Relaxed structures: amorphous SiO2/HfO2 with an oxide layer of 75% Ga and 25% Po

Each slab has the added oxide between SiO2 below and HfO2 above. Learned potentials melted, quenched and relaxed it. DFT then relaxed only its middle, for up to 12 steps.

A slab (Ga6Hf24O109Po2Si24), relaxed in r2SCAN:
165
Lattice="10.5 0 0 0 10.5 0 0 0 29" pbc="T T F"
O 9.456 5.36 5.36
O 6.75 5.894 5.381
O 4.896 7.964 5.356
O 4.37 0.25 5.656
O 1.628 4.806 5.742
O 0.571 7.324 5.656
O 4.18 5.397 5.814
O 2.514 9.02 5.757
Si 5.356 6.507 5.975
O 6.089 2.103 6.123
O 3.513 2.834 6.101
Si 0.357 5.767 6.095
Si 4.083 9.208 6.08
O 0.042 10.028 6.11
Si 8.049 5.33 6.187
Si 1.043 8.726 6.317
Si 3.06 4.377 6.415
Si 4.574 1.642 6.474
O 7.927 3.803 6.695
O 8.487 1.21 6.892
Si 7.349 2.369 7.103
Si 9.803 0.37 7.314
O 8.207 6.273 7.507
O 5.62 6.753 7.557
O 0.142 5.611 7.716
O 4.476 9.098 7.661
O 1.114 8.47 7.909
O 0.369 1.413 8.019
O 2.906 4.525 8.038
O 4.504 1.344 8.079
O 9.441 9.755 8.443
Si 4.758 7.742 8.495
O 6.78 2.412 8.639
Si 9.351 6.058 8.621
O 3.315 7.041 8.661
Si 0.017 8.71 9.067
Si 5.647 1.419 9.228
Si 3.118 5.559 9.272
O 9.707 7.371 9.449
Si 0.788 1.72 9.62
O 8.755 4.891 9.561
O 6.526 0.119 9.696
O 5.43 8.166 9.873
O 2.281 1.187 9.98
O 0.697 3.288 10.029
O 4.509 5.342 10.105
O 1.881 5.526 10.327
O 4.799 1.811 10.543
O 0.671 9.167 10.463
O 10.268 1.02 10.686
Si 3.467 1.013 11.093
Si 0.918 4.479 11.107
O 8.621 9.537 11.083
Si 7.256 10.38 11.128
O 3.783 9.891 11.204
Ga 8.234 4.908 11.278
Si 4.92 8.743 11.303
Si 10.145 10.051 11.356
Si 5.116 5.794 11.56
O 6.743 5.917 11.579
O 7.617 1.337 11.756
O 10.056 5.111 11.778
O 6.228 9.441 12.013
O 4.602 7.329 12.072
O 3.17 1.722 12.498
O 1.611 4.031 12.538
O 4.582 4.735 12.611
O 7.995 3.761 12.843
O 10.417 9.84 12.913
Si 8.239 2.114 13.037
Ga 3.344 3.482 12.97
O 9.904 2.247 13.149
Po 10.132 4.079 13.978
Po 6.797 7.515 14.184
O 7.696 1.412 14.343
O 8.194 9.083 14.278
Si 9.86 9.237 14.334
O 4.911 0.207 14.597
O 0.006 7.779 14.609
O 3.723 3.432 14.762
O 8.069 6.135 15.107
O 2.471 6.036 15.246
Ga 4.115 1.671 15.333
O 10.15 10.379 15.422
Hf 6.631 0.218 15.53
O 5.644 5.729 15.522
O 6.041 8.505 15.701
O 9.743 3.276 15.755
Ga 3.895 5.042 15.765
Ga 1.291 7.297 15.788
Ga 1.2 0.288 16.233
O 2.486 1.57 16.177
O 5.761 1.936 16.226
Si 7.076 5.585 16.317
O 1.849 9.028 16.459
O 7.413 4.187 17.001
O 7.133 9.942 17.43
O 4.075 4.224 17.46
O 7.234 6.683 17.546
O 1.056 6.848 17.639
O 0.53 1.358 17.712
Hf 9.505 2.958 17.758
O 0.796 4.037 17.841
O 4.245 6.954 17.849
O 4.257 9.479 17.843
O 7.798 1.865 17.924
Hf 5.982 2.858 18.043
Hf 5.93 8.364 18.042
O 4.204 1.807 18.173
Hf 2.436 2.883 18.155
Hf 2.639 8.203 18.175
O 9.227 4.468 19.064
Hf 0.675 5.618 19.232
Hf 7.734 0.328 19.296
O 6.005 4.499 19.322
Hf 4.239 5.563 19.326
O 9.4 9.721 19.268
Hf 4.239 0.299 19.419
Hf 7.75 5.794 19.404
O 2.271 9.744 19.388
Hf 0.483 0.316 19.484
O 2.544 4.46 19.522
O 6.01 9.664 19.654
O 2.303 1.749 19.819
O 6.02 1.71 19.806
O 9.519 1.792 19.812
O 9.463 6.833 19.824
O 2.441 6.97 19.823
O 6 7.045 19.797
O 0.696 0.575 21.471
O 4.206 0.575 21.472
O 7.697 0.574 21.475
O 0.696 5.826 21.471
O 4.203 5.826 21.473
O 7.697 5.823 21.475
O 0.696 3.099 21.664
O 4.199 3.1 21.666
O 7.696 3.098 21.672
O 7.699 8.349 21.669
O 0.698 8.35 21.663
O 4.201 8.35 21.667
Hf 2.448 1.986 21.955
Hf 5.947 1.983 21.96
Hf 9.446 1.984 21.958
Hf 2.449 7.236 21.955
Hf 5.949 7.233 21.959
Hf 9.447 7.235 21.957
Hf 0.697 4.57 23.053
Hf 4.198 4.57 23.055
Hf 7.697 4.569 23.058
Hf 0.7 9.82 23.054
Hf 4.202 9.82 23.056
Hf 7.7 9.819 23.058
O 2.449 0.612 23.424
O 5.949 0.61 23.434
O 9.448 0.612 23.43
O 2.447 5.862 23.425
O 5.947 5.86 23.432
O 9.446 5.862 23.429
O 2.446 3.422 23.479
O 5.945 3.419 23.485
O 9.448 3.421 23.483
O 2.449 8.672 23.48
O 5.95 8.669 23.485
O 9.451 8.671 23.481

A slab (Ga6Hf24O109Po2Si24), relaxed in r2SCAN:
165
Lattice="10.5 0 0 0 10.5 0 0 0 29" pbc="T T F"
O 3.771 7.743 5.456
O 9.585 5.311 5.559
O 9.933 0.17 5.734
O 9.465 2.635 5.682
O 1.26 6.575 5.733
O 5.697 9.625 5.737
O 1.648 9.165 5.834
O 7.476 1.032 6.097
O 9.752 8.157 6.112
O 6.062 6.858 6.227
Si 2.315 7.725 6.152
Si 5.131 8.196 6.243
Si 10.224 6.617 6.298
O 4.958 1.707 6.433
Si 0.182 9.459 6.45
Si 9.016 1.282 6.45
Si 9.757 3.975 6.488
Si 6.038 0.501 6.559
O 5.662 4.224 6.801
O 0.708 3.971 7.205
Si 4.71 3.021 7.371
O 3.136 3.356 7.399
Si 5.891 5.716 7.401
O 8.655 4.036 7.676
O 2.402 7.455 7.762
O 4.741 8.423 7.814
O 9.818 6.382 7.869
O 0.458 9.829 8.026
O 6.136 0.165 8.119
O 9.345 1.273 8.071
Si 1.774 3.389 8.27
O 4.539 5.926 8.293
O 7.151 5.95 8.39
Si 8.667 5.42 8.51
Si 3.788 7.325 8.569
O 1.317 1.88 8.701
Si 0.189 0.711 8.86
O 5.104 2.772 8.915
Si 5.77 0.049 9.682
O 2.094 4.159 9.658
O 4.149 10.372 9.84
O 9.1 5.049 10.008
O 3.452 7.817 10.067
O 6.477 9.221 10.303
O 10.43 0.289 10.389
Si 5.395 2.802 10.47
O 6.128 1.353 10.659
Si 3.521 9.252 10.833
O 6.153 4.148 10.947
O 3.962 2.858 11.235
Si 2.65 3.848 11.159
O 5.813 6.794 11.303
O 2.148 9.81 11.415
Si 9.001 4.57 11.54
Si 6.049 8.376 11.64
Si 0.581 10.138 11.717
O 8.636 3.016 11.815
O 2.926 5.244 11.893
O 1.592 2.896 11.98
Si 6.339 5.423 11.959
O 4.586 9.038 12.06
O 7.919 5.547 12.245
O 10.438 8.721 12.22
O 10.427 4.824 12.265
O 7.108 8.501 12.803
O 0.421 0.672 12.943
Si 0.693 3.658 13.08
O 5.65 5.099 13.395
O 7.931 0.602 13.473
Ga 8.553 2.301 13.486
Ga 2.462 5.948 13.498
Si 0.167 8.197 13.751
O 0.802 6.745 13.918
Po 4.357 1.444 14.126
O 10.224 2.914 14.172
O 1.724 4.297 14.188
O 3.522 7.039 14.448
O 1.38 9.062 14.495
Ga 1.052 0.386 14.606
O 7.449 3.428 14.591
Po 7.532 9.496 14.605
Si 6.024 4.282 14.733
O 9.342 8.506 14.663
O 2.607 1.367 15.035
O 4.781 3.227 14.954
O 5.424 0.445 15.439
Hf 2.472 7.769 15.918
Hf 0.642 4.185 16.005
O 9.444 5.421 15.984
O 6.379 5.118 16.081
O 7.84 0.321 16.269
O 0.418 0.564 16.265
Ga 8.119 4.074 16.385
O 1.923 5.679 16.393
O 2.96 9.583 16.633
O 9.58 2.947 16.846
O 1.568 2.86 17.268
O 7.105 2.639 17.353
O 7.415 7.482 17.431
Hf 2.226 0.761 17.529
Hf 6.047 0.885 17.456
O 0.814 7.688 17.474
Hf 9.29 0.945 17.556
O 4.126 1.715 17.638
Hf 9.404 6.722 17.622
O 3.756 7.112 17.555
Ga 6.226 6.088 17.95
O 9.311 9.158 18.015
O 7.994 5.12 18.23
Ga 2.06 6.074 18.242
O 0.211 5.163 18.328
O 5.571 9.606 18.324
O 0.418 0.481 18.699
O 7.656 0.362 18.777
O 5.516 4.586 18.787
Hf 4.015 8.489 18.984
Hf 7.513 8.845 19.023
Hf 4.017 3.206 19.09
Hf 0.698 3.349 19.068
Hf 0.61 8.951 19.131
O 2.522 9.851 19.103
Hf 7.363 3.442 19.171
O 2.539 4.572 19.185
O 9.261 2.502 19.456
O 5.837 7.347 19.53
O 2.313 2.076 19.601
O 5.792 2.128 19.6
O 2.183 7.378 19.628
O 9.303 7.388 19.607
O 0.538 3.323 21.221
O 4.044 3.322 21.215
O 7.542 3.324 21.218
O 0.543 8.574 21.231
O 4.045 8.575 21.231
O 7.546 8.577 21.232
O 0.542 0.796 21.418
O 4.043 0.795 21.417
O 7.543 0.796 21.425
O 0.544 6.048 21.419
O 4.044 6.049 21.414
O 7.543 6.051 21.419
Hf 2.293 1.913 21.701
Hf 5.792 1.911 21.703
Hf 9.292 1.914 21.707
Hf 2.294 7.165 21.712
Hf 5.793 7.166 21.711
Hf 9.294 7.167 21.713
Hf 0.542 4.577 22.805
Hf 4.043 4.575 22.799
Hf 7.541 4.575 22.803
Hf 0.543 9.83 22.814
Hf 4.042 9.83 22.814
Hf 7.543 9.828 22.817
O 2.292 0.48 23.235
O 5.789 0.477 23.239
O 9.294 0.479 23.239
O 2.294 3.284 23.17
O 5.791 3.282 23.172
O 9.289 3.284 23.178
O 2.294 5.724 23.232
O 5.79 5.723 23.232
O 9.292 5.724 23.233
O 2.293 8.536 23.185
O 5.794 8.534 23.187
O 9.296 8.536 23.188

A slab (Ga6Hf24O109Po2Si24), relaxed in r2SCAN:
165
Lattice="10.5 0 0 0 10.5 0 0 0 29" pbc="T T F"
O 0.125 0.099 5.359
O 0.422 7.996 5.417
O 2.744 9.601 5.566
O 8.546 9.056 5.663
O 8.246 1.367 5.784
Si 1.164 9.407 5.825
O 8.871 6.288 5.926
O 7.656 3.997 5.968
Si 9.131 0.048 6.066
Si 9.46 7.758 6.146
O 4.395 0.877 6.516
O 6.388 6.367 6.503
O 4.925 8.612 6.581
Si 7.702 5.45 6.702
Si 7.792 2.586 6.773
Si 3.871 9.848 6.751
O 3.899 6.18 7.223
O 3.931 3.467 7.327
Si 5.206 7.167 7.264
O 6.352 2.299 7.427
O 1.158 9.436 7.436
Si 4.771 2.083 7.559
O 9.299 10.493 7.695
O 9.624 7.905 7.782
O 8.867 2.793 7.984
Si 3.706 4.853 8.159
Si 10.282 9.322 8.243
O 7.91 5.144 8.308
O 3.472 9.816 8.339
O 5.641 7.363 8.829
O 2.251 5.004 8.858
O 4.45 1.598 9.072
Si 8.786 3.986 9.095
Si 3.26 0.531 9.491
O 10.282 4.26 9.496
O 4.752 5.047 9.453
O 1.837 1.087 9.704
O 0.09 9.346 9.787
Si 1.126 4.965 9.969
Si 5.285 6.445 10.119
O 0.727 6.52 10.227
O 7.896 3.431 10.348
O 6.706 6.319 10.954
O 4.011 0.311 11.052
O 4.105 7.054 11.149
Si 10.13 9.603 11.255
O 8.797 0.001 11.372
O 5.509 2.661 11.403
O 1.561 4.346 11.415
Si 7.056 3.023 11.65
Si 0.129 6.848 11.679
Si 4.356 1.619 11.921
O 9.385 5.759 11.868
O 9.741 8.167 11.886
Si 7.77 5.894 12.099
O 0.784 10.159 12.24
O 3.099 2.499 12.444
O 1.552 7.097 12.514
Si 3.192 7.263 12.5
O 7.627 1.87 12.624
O 0.391 2.221 12.591
Si 1.676 3.256 12.606
O 7.253 4.375 12.578
Si 8.095 0.349 12.783
O 3.494 8.797 13.158
O 7.034 9.74 13.25
Si 0.423 0.794 13.33
O 4.979 0.993 13.351
O 7.507 6.612 13.51
O 3.707 6.222 13.619
Ga 5.25 9.591 13.758
O 9.373 0.363 13.898
O 1.548 3.85 14.111
O 1.556 0.68 14.462
Ga 2.542 9.676 14.547
Ga 7.292 4.848 14.579
O 5.477 4.522 14.668
O 5.713 8.018 14.693
O 9.019 4.588 14.799
Ga 7.708 7.863 14.941
O 9.572 7.707 15.06
O 4.199 10.218 15.319
Po 4.702 1.827 15.422
Po 4.76 6.297 15.356
Hf 0.097 3.868 15.496
O 6.649 2.179 15.723
O 1.537 8.671 15.717
O 9.862 2.095 15.825
O 1.042 5.98 15.935
Si 0.387 7.479 15.89
Ga 9.033 0.476 16.045
O 6.962 6.213 15.963
O 7.713 9.529 15.951
O 5.073 1.214 17.403
O 10.262 10.403 17.387
O 0.444 4.009 17.6
O 0.26 7.658 17.563
O 5.614 4.262 17.662
O 5.626 7.649 17.662
O 7.892 0.743 17.783
O 2.389 0.826 17.833
O 2.886 4.117 17.758
O 8.138 4.162 17.774
O 2.798 7.62 17.829
Hf 6.774 2.527 17.945
O 8.145 7.603 17.884
Hf 6.963 9.254 17.9
Hf 1.66 5.811 18.019
Hf 1.515 9.419 17.984
Hf 6.887 5.902 18.086
Ga 1.688 2.564 18.275
Hf 9.433 0.581 19.219
Hf 4.102 0.764 19.186
Hf 9.501 4.045 19.233
Hf 4.264 7.742 19.215
O 5.372 9.627 19.166
O 0.149 2.223 19.29
Hf 4.306 4.206 19.27
Hf 9.54 7.615 19.309
O 0.173 5.843 19.371
O 5.436 2.429 19.501
O 5.414 5.976 19.521
O 0.231 9.345 19.562
O 2.898 9.465 19.636
O 8.155 2.411 19.685
O 2.899 2.492 19.744
O 2.902 5.882 19.695
O 8.181 5.869 19.735
O 8.13 9.395 19.659
O 4.043 0.662 21.364
O 9.295 0.663 21.375
O 4.043 4.169 21.369
O 9.294 4.165 21.377
O 4.043 7.661 21.366
O 9.296 7.66 21.376
O 1.516 0.661 21.562
O 6.768 0.663 21.566
O 1.514 4.165 21.556
O 6.769 4.163 21.566
O 1.513 7.659 21.562
O 6.767 7.663 21.568
Hf 2.632 2.414 21.844
Hf 2.634 5.913 21.848
Hf 2.631 9.411 21.846
Hf 7.885 2.413 21.856
Hf 7.885 5.915 21.86
Hf 7.883 9.413 21.858
Hf 0.051 0.661 22.957
Hf 5.293 0.661 22.95
Hf 0.051 4.162 22.957
Hf 5.297 4.163 22.953
Hf 0.048 7.66 22.96
Hf 5.293 7.662 22.954
O 4 2.414 23.318
O 9.255 2.413 23.331
O 3.999 5.921 23.327
O 9.252 5.918 23.336
O 4 9.414 23.319
O 9.256 9.414 23.329
O 1.198 2.415 23.373
O 6.442 2.413 23.377
O 1.197 5.908 23.38
O 6.441 5.911 23.381
O 1.198 9.409 23.379
O 6.442 9.413 23.382

A slab (Ga6Hf24O109Po2Si24), relaxed in r2SCAN:
165
Lattice="10.5 0 0 0 10.5 0 0 0 29" pbc="T T F"
O 7.008 1.477 5.339
O 7.602 4.289 5.372
O 7.91 9.407 5.424
O 3.692 1.853 5.539
O 3.615 4.779 5.64
O 8.846 6.849 5.597
O 2.352 7.379 5.715
O 5.194 10.15 5.743
O 0.074 8.82 5.948
O 2.514 9.981 6.041
Si 6.789 10.482 5.984
Si 7.038 2.917 6.109
Si 7.943 5.652 6.245
Si 9.007 8.393 6.15
Si 3.836 0.393 6.293
Si 3.943 3.288 6.294
Si 1.629 8.667 6.436
Si 2.973 6.073 6.462
O 5.534 3.272 6.65
O 6.534 6.389 6.557
O 1.665 5.462 7.213
O 8.116 2.613 7.275
O 2.869 3.189 7.523
O 4.109 6.675 7.468
O 8.678 5.124 7.608
O 6.96 10.434 7.604
O 8.649 8.45 7.749
O 0.127 3.354 7.827
O 3.984 0.674 7.899
Si 5.672 6.67 7.888
Si 1.584 4.051 7.991
Si 9.042 3.619 8.123
O 1.655 8.47 8.062
Si 7.398 9.168 8.524
O 6.181 8.06 8.584
O 5.913 5.393 8.856
Si 3.585 0.716 9.467
O 2.04 0.155 9.568
O 1.835 4.377 9.56
Si 1.567 9.084 9.565
O 8.881 3.845 9.703
O 3.793 2.233 9.949
O 7.972 9.499 9.987
Po 4.69 4.129 10.138
O 0.083 8.924 10.161
O 4.455 10.181 10.406
O 2.67 8.287 10.47
Ga 9.06 5.334 10.754
O 8.714 7.089 10.775
Si 9.115 8.651 10.811
O 6.225 3.022 10.878
Si 1.314 4.078 11.053
Si 3.896 8.947 11.32
O 0.562 2.721 11.444
O 0.236 5.173 11.585
O 4.979 7.886 11.81
O 2.723 4.132 11.931
O 5.598 5.081 11.97
Si 6.68 3.85 12.226
O 8.228 4.319 12.173
O 9.094 9.296 12.322
O 3.283 9.578 12.745
O 9.052 1.509 12.755
O 2.919 1.669 12.855
O 0.782 0.051 12.973
Hf 9.91 3.285 13.01
Ga 5.557 6.647 12.999
Si 9.665 0.073 13.136
O 1.899 7.385 13.211
Si 2.668 3.199 13.32
Si 2.326 0.269 13.376
O 6.46 3.141 13.633
O 7.153 6.416 13.78
O 1.206 3.348 13.987
O 9.897 5.255 14.188
Ga 0.859 6.393 14.204
O 3.745 3.748 14.337
O 4.301 6.437 14.35
Ga 3.211 8.03 14.294
O 9.323 10.482 14.769
O 2.466 0.045 14.964
O 4.911 1.381 14.957
Si 6.035 2.516 15.069
O 10.124 7.706 15.109
O 4.785 8.829 15.073
O 9.697 2.607 15.214
Hf 8.415 6.539 15.238
O 7.333 1.687 15.583
O 1.771 5.42 15.603
Si 8.871 1.288 15.696
Hf 3.785 5.055 15.83
O 2.271 8.096 15.97
O 5.569 3.665 16.145
Hf 0.095 4.242 16.136
Hf 4.115 0.159 16.213
O 7.085 7.71 16.249
Si 5.506 7.986 16.307
Po 0.577 8.985 16.444
O 8.904 5.196 16.587
O 4.646 6.735 16.964
O 9.251 0.853 17.201
O 5.113 9.147 17.421
O 2.96 0.975 17.534
O 5.581 1.153 17.737
O 3.529 4.234 17.706
O 0.823 4.031 17.855
O 10.195 7.786 17.914
Hf 5.161 3.054 18.22
O 2.456 8.232 18.622
O 6.737 3.887 18.848
Ga 5.839 10.211 18.848
O 0.747 10.449 18.931
Hf 4.308 7.494 18.985
O 7.599 9.838 18.977
O 6.311 7.415 19.108
Hf 9.325 0.546 19.151
Hf 2.422 0.936 19.438
Hf 2.206 4.295 19.365
Hf 8.144 7.713 19.372
Ga 8.295 4.117 19.645
Hf 0.901 7.775 19.627
O 4.076 2.424 19.822
O 9.125 2.44 19.832
O 1.449 2.502 19.831
O 1.142 5.909 19.841
O 8.912 5.88 19.824
O 3.922 5.816 19.888
O 4.439 9.522 19.873
O 9.609 9.077 20.038
O 2.771 4.147 21.544
O 8.021 4.137 21.545
O 8.021 7.64 21.548
O 2.77 7.655 21.547
O 8.02 0.636 21.55
O 2.771 0.653 21.551
O 0.05 0.646 21.746
O 5.3 0.644 21.743
O 0.05 4.144 21.746
O 5.3 4.144 21.74
O 0.048 7.649 21.747
O 5.3 7.647 21.742
Hf 4.185 2.395 22.029
Hf 9.436 2.394 22.032
Hf 4.188 5.896 22.026
Hf 9.438 5.893 22.031
Hf 4.184 9.396 22.033
Hf 9.434 9.396 22.035
Hf 1.521 0.649 23.137
Hf 6.769 0.639 23.134
Hf 1.526 4.147 23.132
Hf 6.773 4.139 23.13
Hf 1.523 7.65 23.134
Hf 6.771 7.64 23.133
O 2.818 2.402 23.506
O 8.065 2.388 23.503
O 2.821 5.899 23.498
O 8.07 5.884 23.503
O 2.816 9.401 23.508
O 8.065 9.385 23.509
O 0.375 2.399 23.562
O 5.624 2.392 23.557
O 0.38 5.899 23.557
O 5.627 5.893 23.554
O 0.373 9.401 23.563
O 5.623 9.392 23.561

A slab (Ga6Hf24O109Po2Si24), relaxed in r2SCAN:
165
Lattice="10.5 0 0 0 10.5 0 0 0 29" pbc="T T F"
O 0.666 5.363 5.207
O 9.705 2.914 5.289
O 4.953 0.424 5.648
O 2.442 7.147 5.577
O 10.183 0.298 5.716
O 7.594 1.298 5.727
O 0.193 8.203 5.814
O 2.316 9.972 5.814
Si 10.303 4.247 6.023
Si 0.956 6.766 6.031
Si 9.18 1.547 6.066
O 4.221 5.457 6.056
O 5.508 2.968 6.183
Si 6.073 1.426 6.33
O 6.653 5.391 6.321
O 4.506 8.368 6.276
Si 0.749 9.684 6.279
Si 3.874 9.891 6.351
O 9.153 5.271 6.482
Si 3.725 6.947 6.513
Si 5.353 4.503 6.7
O 0.578 3.699 7.344
Si 7.882 5.614 7.326
O 0.909 6.389 7.63
O 9.308 1.839 7.664
O 6.154 0.969 7.896
O 0.769 9.697 7.913
O 3.804 10.355 7.915
O 7.91 7.113 7.977
O 3.369 6.848 8.109
O 5.13 4.514 8.321
Si 10.492 2.656 8.44
O 7.689 4.542 8.547
O 1.204 1.643 8.818
Si 2.011 6.292 8.815
Si 4.909 0.551 8.864
Si 0.989 0.084 9.298
Si 6.318 4.739 9.404
O 4.368 1.907 9.577
O 2.266 4.846 9.556
Si 7.752 7.152 9.588
O 9.9 3.379 9.75
O 6.414 6.262 9.97
O 1.486 7.265 9.997
O 2.323 10.095 10.139
O 5.392 10.095 10.065
O 9.068 6.427 10.212
O 7.663 8.599 10.267
O 10.372 0.067 10.466
O 6.148 3.681 10.592
Si 4.937 2.655 10.894
Si 2.42 4.413 11.135
Si 10.023 3.387 11.368
O 3.698 3.498 11.492
Si 1.555 7.043 11.585
O 1.1 3.672 11.675
Si 2.405 9.921 11.743
Si 5.362 10.417 11.652
Si 9.187 6.204 11.816
O 5.582 1.531 11.889
O 2.581 5.832 11.94
Si 7.811 8.757 11.892
O 9.594 1.978 11.984
O 9.124 4.593 12.031
Si 10.134 0.429 12.176
O 2.103 8.397 12.245
O 3.897 10.167 12.249
O 0.149 6.722 12.29
O 9.006 9.722 12.278
O 6.424 9.461 12.385
O 8.081 7.228 12.466
O 1.331 0.335 12.555
O 10.012 0.532 13.969
Po 2.352 7.717 14.925
O 3.085 10.09 14.941
Ga 8.578 0.119 15.047
O 7.569 9.167 15.018
Hf 1.198 0.343 15.199
O 7.402 5.892 15.179
O 0.739 8.833 15.229
Po 5.695 2.396 15.424
O 7.927 1.748 15.632
O 3.676 2.969 15.566
O 1.403 6.104 15.701
O 0.796 2.298 15.809
Ga 7.439 7.575 15.805
Ga 2.178 3.354 16.404
O 9.875 0.196 16.575
O 3.503 8.016 16.572
O 5.338 0.865 16.692
Ga 7.551 4.962 16.709
Ga 3.826 10.034 16.68
O 6.257 3.653 16.795
O 9.341 4.307 16.83
Hf 9.463 2.296 17.077
O 8.912 7.328 17.073
O 2.167 0.336 17.199
Hf 0.171 6.012 17.292
O 6.225 7.316 17.253
O 1.436 4.348 17.678
O 0.791 7.907 17.855
Hf 9.643 9.142 17.925
Hf 4.379 6.969 18.188
O 4.24 5.065 18.286
O 7.675 9.493 18.303
O 4.642 9.705 18.302
O 8.038 2.011 18.51
O 7.624 5.334 18.567
Hf 6.296 0.538 18.68
O 0.221 2.141 18.711
Hf 7.431 7.371 18.985
Hf 1.726 0.756 19.074
O 0.529 5.905 19.291
O 0.244 9.876 19.445
O 5.739 2.346 19.468
O 2.677 2.472 19.468
O 2.955 7.666 19.53
Hf 0.931 3.907 19.731
O 5.596 7.513 19.75
O 9.284 7.83 19.664
Hf 7.592 3.631 19.813
Hf 4.278 3.763 19.835
Hf 0.934 7.793 19.931
Ga 4.319 9.039 20.125
O 9.474 4.172 20.331
O 2.735 10.142 20.388
O 5.886 10.188 20.397
O 6.017 4.707 20.453
O 2.586 4.798 20.469
O 0.792 3.502 22.019
O 4.294 3.5 22.014
O 7.793 3.504 22.013
O 0.8 8.753 22
O 4.294 8.751 22.011
O 7.794 8.754 22.004
O 0.798 0.783 22.197
O 4.299 0.779 22.21
O 7.796 0.781 22.205
O 0.8 6.028 22.203
O 4.297 6.027 22.204
O 7.797 6.031 22.202
Hf 2.548 4.912 22.497
Hf 6.047 4.914 22.493
Hf 9.546 4.916 22.498
Hf 2.546 10.165 22.489
Hf 6.048 10.165 22.495
Hf 9.547 10.168 22.483
Hf 0.796 2.247 23.599
Hf 4.298 2.251 23.599
Hf 7.797 2.252 23.597
Hf 0.8 7.505 23.587
Hf 4.298 7.498 23.594
Hf 7.798 7.503 23.59
O 2.543 1.102 24.018
O 6.05 1.102 24.025
O 9.549 1.104 24.015
O 2.547 3.544 23.973
O 6.045 3.545 23.968
O 9.54 3.548 23.975
O 2.55 6.354 24.019
O 6.048 6.352 24.017
O 9.549 6.359 24.017
O 2.542 8.796 23.964
O 6.05 8.794 23.967
O 9.548 8.799 23.954
